Relaxed structures from a DFT study of CH3OH adsorbed on Mo(110) precovered with 5.3 Br per nm²

They can include metastable forms and reference structures, such as a clean host or a free molecule. Learned potentials proposed many of the starting structures, and made any amorphous part.

A slab (Br6CH4Mo64O), relaxed in rev-vdW-DF2 with the first 32 atoms held:
76
Lattice="10.9074 0 0 -3.6358 10.2836 0 0 0 25" pbc="T T F"
Mo 0 0 6
Mo 2.727 0 6
Mo 5.454 0 6
Mo 8.181 0 6
Mo -0.909 2.571 6
Mo 1.818 2.571 6
Mo 4.545 2.571 6
Mo 7.272 2.571 6
Mo -1.818 5.142 6
Mo 0.909 5.142 6
Mo 3.636 5.142 6
Mo 6.363 5.142 6
Mo -2.727 7.713 6
Mo 0 7.713 6
Mo 2.727 7.713 6
Mo 5.454 7.713 6
Mo 0.909 1.285 8.226
Mo 3.636 1.285 8.226
Mo 6.363 1.285 8.226
Mo 9.089 1.285 8.226
Mo 0 3.856 8.226
Mo 2.727 3.856 8.226
Mo 5.454 3.856 8.226
Mo 8.181 3.856 8.226
Mo -0.909 6.427 8.226
Mo 1.818 6.427 8.226
Mo 4.545 6.427 8.226
Mo 7.272 6.427 8.226
Mo -1.818 8.998 8.226
Mo 0.909 8.998 8.226
Mo 3.636 8.998 8.226
Mo 6.363 8.998 8.226
Mo 7.27 2.587 10.447
Mo 3.638 5.126 10.446
Mo -2.728 7.726 10.428
Mo -0.911 10.266 10.434
Mo 1.81 2.573 10.478
Mo 4.542 2.567 10.466
Mo 9.999 2.565 10.459
Mo -1.81 5.141 10.48
Mo 0.91 5.148 10.46
Mo 6.365 5.146 10.469
Mo -0.019 7.713 10.46
Mo 2.738 7.721 10.465
Mo 5.445 7.716 10.473
Mo -3.617 10.282 10.461
Mo 1.827 10.282 10.472
Mo 4.536 10.276 10.47
Mo 0.991 1.243 12.582
Mo 3.624 1.342 12.631
Mo 6.433 1.255 12.606
Mo 9.07 1.339 12.624
Mo 8.199 3.811 12.604
Mo 2.712 3.899 12.603
Mo 1.839 6.375 12.623
Mo 7.286 6.375 12.634
Mo -0.996 6.483 12.584
Mo 4.473 6.461 12.601
Mo 6.389 8.93 12.561
Mo 0.904 9.061 12.55
Mo 0.002 3.857 12.713
Mo 5.454 3.855 12.7
Mo -1.817 8.999 12.718
Mo 3.633 9.002 12.742
Br -0.291 1.973 14.766
Br 3.802 2.971 14.8
Br 7.098 4.737 14.795
Br 0.294 5.74 14.752
Br 5.101 7.978 14.764
Br 2.151 10.018 14.773
O -1.591 9.145 14.944
H -1.381 10.085 15.119
H -2.556 7.533 15.755
C -2.342 8.569 16.04
H 7.624 9.118 16.19
H -1.725 8.592 16.949

A slab (Br6CH4Mo64O), relaxed in rev-vdW-DF2 with the first 32 atoms held:
76
Lattice="10.9074 0 0 -3.6358 10.2836 0 0 0 25" pbc="T T F"
Mo 0 0 6
Mo 2.727 0 6
Mo 5.454 0 6
Mo 8.181 0 6
Mo -0.909 2.571 6
Mo 1.818 2.571 6
Mo 4.545 2.571 6
Mo 7.272 2.571 6
Mo -1.818 5.142 6
Mo 0.909 5.142 6
Mo 3.636 5.142 6
Mo 6.363 5.142 6
Mo -2.727 7.713 6
Mo 0 7.713 6
Mo 2.727 7.713 6
Mo 5.454 7.713 6
Mo 0.909 1.285 8.226
Mo 3.636 1.285 8.226
Mo 6.363 1.285 8.226
Mo 9.089 1.285 8.226
Mo 0 3.856 8.226
Mo 2.727 3.856 8.226
Mo 5.454 3.856 8.226
Mo 8.181 3.856 8.226
Mo -0.909 6.427 8.226
Mo 1.818 6.427 8.226
Mo 4.545 6.427 8.226
Mo 7.272 6.427 8.226
Mo -1.818 8.998 8.226
Mo 0.909 8.998 8.226
Mo 3.636 8.998 8.226
Mo 6.363 8.998 8.226
Mo 2.714 0.004 10.419
Mo 7.287 2.58 10.438
Mo 3.638 5.151 10.448
Mo 5.45 7.739 10.449
Mo 8.179 0.008 10.469
Mo -0.91 2.585 10.476
Mo 1.826 2.56 10.479
Mo 4.536 2.568 10.482
Mo -1.818 5.142 10.463
Mo 0.913 5.111 10.457
Mo 6.366 5.135 10.458
Mo -0.004 7.71 10.473
Mo 2.727 7.706 10.454
Mo 8.175 7.717 10.465
Mo -3.634 10.282 10.463
Mo 1.821 10.282 10.482
Mo 1.017 1.232 12.616
Mo 6.343 1.279 12.64
Mo 8.996 1.297 12.594
Mo 5.494 3.833 12.558
Mo -0.073 3.913 12.63
Mo -0.85 6.37 12.624
Mo 1.805 6.448 12.613
Mo 4.577 6.411 12.6
Mo 7.277 6.478 12.591
Mo -1.867 9.028 12.645
Mo 0.83 9.035 12.57
Mo 6.367 8.985 12.611
Mo 3.669 1.275 12.674
Mo 8.193 3.803 12.719
Mo 2.728 3.916 12.684
Mo 3.633 8.942 12.703
Br 1.139 2.893 14.733
Br 4.359 4.875 14.748
Br -2.14 7.319 14.743
Br 1.998 8.038 14.732
Br 5.26 9.98 14.777
O 7.816 3.756 14.944
Br 5.094 1.343 14.993
H 7.109 3.092 15.101
H -1.431 4.554 15.843
C 8.721 3.796 16.074
H 9.206 2.818 16.209
H 8.159 4.082 16.974

A slab (Br6CH4Mo64O), relaxed in rev-vdW-DF2 with the first 32 atoms held:
76
Lattice="10.9074 0 0 -3.6358 10.2836 0 0 0 25" pbc="T T F"
Mo 0 0 6
Mo 2.727 0 6
Mo 5.454 0 6
Mo 8.181 0 6
Mo -0.909 2.571 6
Mo 1.818 2.571 6
Mo 4.545 2.571 6
Mo 7.272 2.571 6
Mo -1.818 5.142 6
Mo 0.909 5.142 6
Mo 3.636 5.142 6
Mo 6.363 5.142 6
Mo -2.727 7.713 6
Mo 0 7.713 6
Mo 2.727 7.713 6
Mo 5.454 7.713 6
Mo 0.909 1.285 8.226
Mo 3.636 1.285 8.226
Mo 6.363 1.285 8.226
Mo 9.089 1.285 8.226
Mo 0 3.856 8.226
Mo 2.727 3.856 8.226
Mo 5.454 3.856 8.226
Mo 8.181 3.856 8.226
Mo -0.909 6.427 8.226
Mo 1.818 6.427 8.226
Mo 4.545 6.427 8.226
Mo 7.272 6.427 8.226
Mo -1.818 8.998 8.226
Mo 0.909 8.998 8.226
Mo 3.636 8.998 8.226
Mo 6.363 8.998 8.226
Mo -0.904 2.573 10.449
Mo 0.907 5.124 10.447
Mo 6.353 5.126 10.445
Mo 0.009 7.73 10.445
Mo 5.456 7.731 10.444
Mo 7.266 10.281 10.447
Mo 2.735 0.01 10.46
Mo 8.187 0.001 10.475
Mo 1.811 2.569 10.475
Mo 4.53 2.577 10.491
Mo 7.263 2.561 10.46
Mo 3.628 5.147 10.472
Mo 9.085 5.142 10.462
Mo -2.722 7.713 10.462
Mo 2.735 7.708 10.472
Mo 1.832 10.278 10.489
Mo 0.838 1.321 12.616
Mo 9.162 1.251 12.615
Mo 0.037 3.843 12.636
Mo 8.143 3.933 12.616
Mo -0.891 6.382 12.594
Mo 1.805 6.436 12.612
Mo 4.555 6.42 12.612
Mo 7.252 6.473 12.593
Mo -1.782 8.922 12.615
Mo 6.325 9.012 12.634
Mo 3.722 1.214 12.664
Mo 6.28 1.356 12.661
Mo 5.565 3.81 12.663
Mo 2.657 3.938 12.702
Mo 3.705 8.916 12.696
Mo 0.797 9.044 12.661
Br 7.717 0.604 14.742
Br 2.28 1.968 14.73
Br -1.258 4.725 14.747
Br 4.368 4.864 14.744
Br 7.617 8.131 14.748
Br 1.979 7.999 14.757
H 5.379 1.997 15.679
H 4.121 0.233 16.591
O 5.072 2.114 16.599
H 5.792 0.243 17.246
C 4.856 0.825 17.167
H 4.461 0.986 18.178

A slab (Br6CH4Mo64O), relaxed in rev-vdW-DF2 with the first 32 atoms held:
76
Lattice="10.9074 0 0 -3.6358 10.2836 0 0 0 25" pbc="T T F"
Mo 0 0 6
Mo 2.727 0 6
Mo 5.454 0 6
Mo 8.181 0 6
Mo -0.909 2.571 6
Mo 1.818 2.571 6
Mo 4.545 2.571 6
Mo 7.272 2.571 6
Mo -1.818 5.142 6
Mo 0.909 5.142 6
Mo 3.636 5.142 6
Mo 6.363 5.142 6
Mo -2.727 7.713 6
Mo 0 7.713 6
Mo 2.727 7.713 6
Mo 5.454 7.713 6
Mo 0.909 1.285 8.226
Mo 3.636 1.285 8.226
Mo 6.363 1.285 8.226
Mo 9.089 1.285 8.226
Mo 0 3.856 8.226
Mo 2.727 3.856 8.226
Mo 5.454 3.856 8.226
Mo 8.181 3.856 8.226
Mo -0.909 6.427 8.226
Mo 1.818 6.427 8.226
Mo 4.545 6.427 8.226
Mo 7.272 6.427 8.226
Mo -1.818 8.998 8.226
Mo 0.909 8.998 8.226
Mo 3.636 8.998 8.226
Mo 6.363 8.998 8.226
Mo 2.713 0.004 10.419
Mo 7.287 2.579 10.438
Mo 3.638 5.151 10.448
Mo 5.45 7.738 10.449
Mo 8.179 0.008 10.469
Mo -0.91 2.585 10.476
Mo 1.826 2.56 10.479
Mo 4.536 2.568 10.482
Mo -1.818 5.142 10.462
Mo 0.913 5.111 10.457
Mo 6.366 5.134 10.458
Mo -0.004 7.71 10.473
Mo 2.727 7.706 10.454
Mo 8.176 7.717 10.465
Mo -3.634 10.282 10.463
Mo 1.822 10.282 10.482
Mo 1.017 1.232 12.616
Mo 6.343 1.28 12.639
Mo 8.995 1.297 12.595
Mo 5.494 3.832 12.557
Mo -0.073 3.913 12.63
Mo -0.851 6.37 12.624
Mo 1.804 6.447 12.613
Mo 4.577 6.411 12.599
Mo 7.276 6.478 12.591
Mo -1.867 9.027 12.645
Mo 0.83 9.035 12.57
Mo 6.367 8.985 12.611
Mo 3.669 1.275 12.675
Mo 8.193 3.803 12.718
Mo 2.728 3.915 12.685
Mo 3.634 8.942 12.704
Br 1.141 2.894 14.733
Br 4.359 4.875 14.748
Br -2.139 7.318 14.744
Br 1.998 8.038 14.733
Br 5.261 9.981 14.777
O 7.817 3.75 14.944
Br 5.094 1.344 14.993
H 7.109 3.087 15.101
H -1.428 4.543 15.844
C 8.722 3.786 16.074
H 9.204 2.807 16.208
H 8.16 4.073 16.974

A slab (Br6Mo64), relaxed in rev-vdW-DF2 with the first 32 atoms held:
70
Lattice="10.9074 0 0 -3.6358 10.2836 0 0 0 25" pbc="T T F"
Mo 0 0 6
Mo 2.727 0 6
Mo 5.454 0 6
Mo 8.181 0 6
Mo -0.909 2.571 6
Mo 1.818 2.571 6
Mo 4.545 2.571 6
Mo 7.272 2.571 6
Mo -1.818 5.142 6
Mo 0.909 5.142 6
Mo 3.636 5.142 6
Mo 6.363 5.142 6
Mo -2.727 7.713 6
Mo 0 7.713 6
Mo 2.727 7.713 6
Mo 5.454 7.713 6
Mo 0.909 1.285 8.226
Mo 3.636 1.285 8.226
Mo 6.363 1.285 8.226
Mo 9.089 1.285 8.226
Mo 0 3.856 8.226
Mo 2.727 3.856 8.226
Mo 5.454 3.856 8.226
Mo 8.181 3.856 8.226
Mo -0.909 6.427 8.226
Mo 1.818 6.427 8.226
Mo 4.545 6.427 8.226
Mo 7.272 6.427 8.226
Mo -1.818 8.998 8.226
Mo 0.909 8.998 8.226
Mo 3.636 8.998 8.226
Mo 6.363 8.998 8.226
Mo 0.003 0.014 10.45
Mo 7.267 2.59 10.445
Mo 3.64 5.123 10.445
Mo -2.723 7.731 10.431
Mo -0.913 10.265 10.431
Mo 1.808 2.57 10.482
Mo 4.538 2.563 10.471
Mo 9.997 2.567 10.46
Mo -1.809 5.143 10.482
Mo 0.91 5.146 10.46
Mo 6.369 5.15 10.471
Mo -0.003 7.699 10.45
Mo 2.741 7.72 10.468
Mo 5.451 7.718 10.473
Mo 1.821 10.278 10.473
Mo 4.531 10.276 10.468
Mo 0.989 1.212 12.61
Mo 6.432 1.257 12.603
Mo 9.064 1.339 12.621
Mo 8.193 3.818 12.602
Mo 2.714 3.894 12.602
Mo 1.844 6.374 12.621
Mo -0.99 6.5 12.61
Mo 4.475 6.455 12.603
Mo 6.39 8.95 12.571
Mo -1.818 8.998 12.606
Mo 0.881 9.047 12.572
Mo 3.599 1.32 12.653
Mo 0.001 3.856 12.712
Mo 5.454 3.857 12.709
Mo 7.308 6.393 12.653
Mo 3.635 8.998 12.735
Br -0.317 1.996 14.74
Br 0.317 5.717 14.74
Br 3.819 2.973 14.784
Br 7.089 4.739 14.784
Br 5.123 7.976 14.751
Br 2.149 10.02 14.752
